Relaxed structures: P63/mmc MoS2(0001) on P42/mnm ZnF2(101)

6 cells of MoS2(0001) on 2 of ZnF2(101), with [1-100] along [10-1]; the film is strained by +2.5% and −1.7% in the plane and +0.4% along its normal. The learned potential PET-MAD placed the film on the substrate, for up to three pairs of terminations. DFT then relaxed up to 6 Å on each side of the interface, with the rest of the substrate held and the rest of the film rigid, and the same atoms of each slab alone.

The interface (56 F, 24 Mo, 48 S and 28 Zn atoms), relaxed in r2SCAN+rVV10:
156
Lattice="0 5.6338 0 -9.3659 0 0 0 0 56" pbc="T T F"
F -8.426 0.797 7.388
F -3.743 0.797 7.388
F -7.968 3.614 7.386
F -3.285 3.614 7.386
Zn -7.171 2.051 8.172
Zn -2.488 2.051 8.172
Zn -9.223 4.866 8.175
Zn -4.54 4.866 8.175
F -6.097 0.369 8.845
F -1.415 0.369 8.845
F -5.611 3.182 8.845
F -0.928 3.182 8.845
F -7.942 1.882 10.016
F -3.259 1.882 10.016
F -8.449 4.696 10.017
F -3.766 4.696 10.017
Zn -6.991 0.238 10.712
Zn -2.308 0.238 10.712
Zn -4.719 3.054 10.713
Zn -0.036 3.054 10.713
F -5.601 1.421 11.507
F -0.918 1.421 11.507
F -6.107 4.24 11.506
F -1.424 4.24 11.506
F -7.948 0.152 12.537
F -3.265 0.152 12.537
F -8.443 2.969 12.537
F -3.76 2.969 12.537
Zn -4.683 1.331 13.325
Zn 0 1.331 13.325
Zn -7.024 4.148 13.325
Zn -2.341 4.148 13.325
F -6.101 2.51 14.113
F -1.418 2.51 14.113
F -5.606 5.327 14.113
F -0.923 5.327 14.113
F -8.443 1.228 15.14
F -3.76 1.228 15.14
F -7.948 4.045 15.14
F -3.265 4.045 15.14
Zn -7.024 2.407 15.928
Zn -2.341 2.407 15.928
Zn -4.683 5.224 15.928
Zn 0 5.224 15.928
F -6.101 0.769 16.717
F -1.418 0.769 16.717
F -5.606 3.585 16.717
F -0.923 3.585 16.717
F -7.948 2.304 17.744
F -3.265 2.304 17.744
F -8.443 5.121 17.744
F -3.76 5.121 17.744
Zn -7.024 0.665 18.532
Zn -2.341 0.665 18.532
Zn -4.683 3.482 18.532
Zn 0 3.482 18.532
F -5.606 1.844 19.32
F -0.923 1.844 19.32
F -6.101 4.661 19.32
F -1.418 4.661 19.32
F -7.932 0.581 20.361
F -3.254 0.577 20.362
F -8.455 3.397 20.36
F -3.777 3.395 20.362
Zn -4.658 1.749 21.142
Zn -9.339 1.754 21.139
Zn -7.046 4.571 21.137
Zn -2.374 4.565 21.142
F -5.579 0.091 21.849
F -0.904 0.088 21.83
F -6.12 2.911 21.842
F -1.447 2.903 21.837
F -8.462 1.629 23.019
F -3.779 1.634 23.034
F -3.244 4.445 23.038
F -7.929 4.45 23.016
Zn -6.913 2.745 23.677
Zn -2.216 2.725 23.686
Zn -0.126 5.539 23.666
Zn -4.795 5.563 23.697
F -1.422 1.127 24.421
F -6.108 1.168 24.429
F -0.889 3.933 24.411
F -5.632 3.997 24.442
S -3.81 5.393 26.946
S -8.475 2.57 26.954
S -5.362 2.565 26.985
S -2.252 2.582 26.958
S -6.931 5.381 26.976
S -0.666 5.394 26.975
Mo -8.482 0.707 28.524
Mo -5.366 0.702 28.518
Mo -2.241 0.709 28.501
Mo -6.923 3.52 28.524
Mo -3.805 3.525 28.515
Mo -0.678 3.523 28.504
S -8.491 2.575 30.068
S -5.359 2.57 30.074
S -2.239 2.572 30.056
S -6.924 5.387 30.076
S -3.797 5.393 30.06
S -0.686 5.388 30.062
S -8.485 0.73 33.17
S -5.363 0.73 33.17
S -2.241 0.73 33.17
S -6.924 3.547 33.17
S -3.802 3.547 33.17
S -0.68 3.547 33.17
Mo -8.485 2.6 34.723
Mo -5.363 2.6 34.723
Mo -2.241 2.6 34.723
Mo -6.924 5.417 34.723
Mo -3.802 5.417 34.723
Mo -0.68 5.417 34.723
S -8.486 0.733 36.276
S -5.364 0.733 36.276
S -2.241 0.733 36.276
S -6.925 3.55 36.276
S -3.803 3.55 36.276
S -0.681 3.55 36.276
S -8.485 2.601 39.386
S -5.364 2.601 39.386
S -2.241 2.601 39.386
S -6.924 5.418 39.386
S -3.803 5.418 39.386
S -0.681 5.418 39.386
Mo -8.486 0.734 40.94
Mo -5.364 0.734 40.94
Mo -2.242 0.734 40.94
Mo -6.925 3.551 40.94
Mo -3.803 3.551 40.94
Mo -0.681 3.551 40.94
S -8.486 2.603 42.493
S -5.364 2.603 42.493
S -2.242 2.603 42.493
S -6.925 5.42 42.493
S -3.803 5.42 42.493
S -0.681 5.42 42.493
S -8.49 0.722 45.545
S -5.368 0.722 45.545
S -2.246 0.722 45.545
S -6.929 3.539 45.545
S -3.807 3.539 45.545
S -0.685 3.539 45.545
Mo -8.49 2.59 47.098
Mo -5.368 2.59 47.098
Mo -2.246 2.59 47.098
Mo -6.929 5.407 47.098
Mo -3.807 5.407 47.098
Mo -0.685 5.407 47.098
S -8.489 0.722 48.65
S -5.367 0.722 48.65
S -2.245 0.722 48.65
S -6.928 3.539 48.65
S -3.806 3.539 48.65
S -0.684 3.539 48.65

The strained slab of P63/mmc MoS2(0001) alone (24 Mo and 48 S atoms), relaxed in r2SCAN+rVV10:
72
Lattice="0 5.6338 0 -9.3659 0 0 0 0 35.84" pbc="T T F"
S -8.491 2.55 7.102
S -5.369 2.551 7.102
S -2.247 2.55 7.102
S -6.93 5.368 7.103
S -3.808 5.367 7.102
S -0.686 5.367 7.103
Mo -8.492 0.682 8.655
Mo -5.37 0.682 8.654
Mo -2.248 0.682 8.654
Mo -6.931 3.499 8.655
Mo -3.809 3.498 8.655
Mo -0.687 3.499 8.655
S -8.492 2.55 10.207
S -5.37 2.549 10.207
S -2.249 2.549 10.207
S -6.931 5.367 10.207
S -3.81 5.367 10.206
S -0.688 5.367 10.207
S -8.488 0.665 13.258
S -5.366 0.665 13.258
S -2.244 0.665 13.258
S -6.927 3.482 13.258
S -3.805 3.482 13.258
S -0.683 3.482 13.258
Mo -8.488 2.534 14.811
Mo -5.366 2.534 14.811
Mo -2.244 2.534 14.811
Mo -6.927 5.351 14.811
Mo -3.805 5.351 14.811
Mo -0.683 5.351 14.811
S -8.488 0.667 16.364
S -5.366 0.667 16.364
S -2.244 0.667 16.364
S -6.927 3.484 16.364
S -3.805 3.484 16.364
S -0.683 3.484 16.364
S -8.488 2.535 19.474
S -5.366 2.535 19.474
S -2.244 2.535 19.474
S -6.927 5.352 19.474
S -3.805 5.352 19.474
S -0.683 5.352 19.474
Mo -8.489 0.668 21.028
Mo -5.367 0.668 21.028
Mo -2.244 0.668 21.028
Mo -6.928 3.485 21.028
Mo -3.805 3.485 21.028
Mo -0.683 3.485 21.028
S -8.489 2.537 22.581
S -5.367 2.537 22.581
S -2.245 2.537 22.581
S -6.928 5.354 22.581
S -3.805 5.354 22.581
S -0.684 5.354 22.581
S -8.493 0.656 25.633
S -5.371 0.656 25.633
S -2.249 0.656 25.633
S -6.932 3.473 25.633
S -3.81 3.473 25.633
S -0.688 3.473 25.633
Mo -8.493 2.525 27.186
Mo -5.371 2.525 27.186
Mo -2.249 2.525 27.186
Mo -6.932 5.342 27.186
Mo -3.81 5.342 27.186
Mo -0.688 5.342 27.186
S -8.492 0.656 28.738
S -5.37 0.656 28.738
S -2.248 0.656 28.738
S -6.931 3.473 28.738
S -3.809 3.473 28.738
S -0.687 3.473 28.738
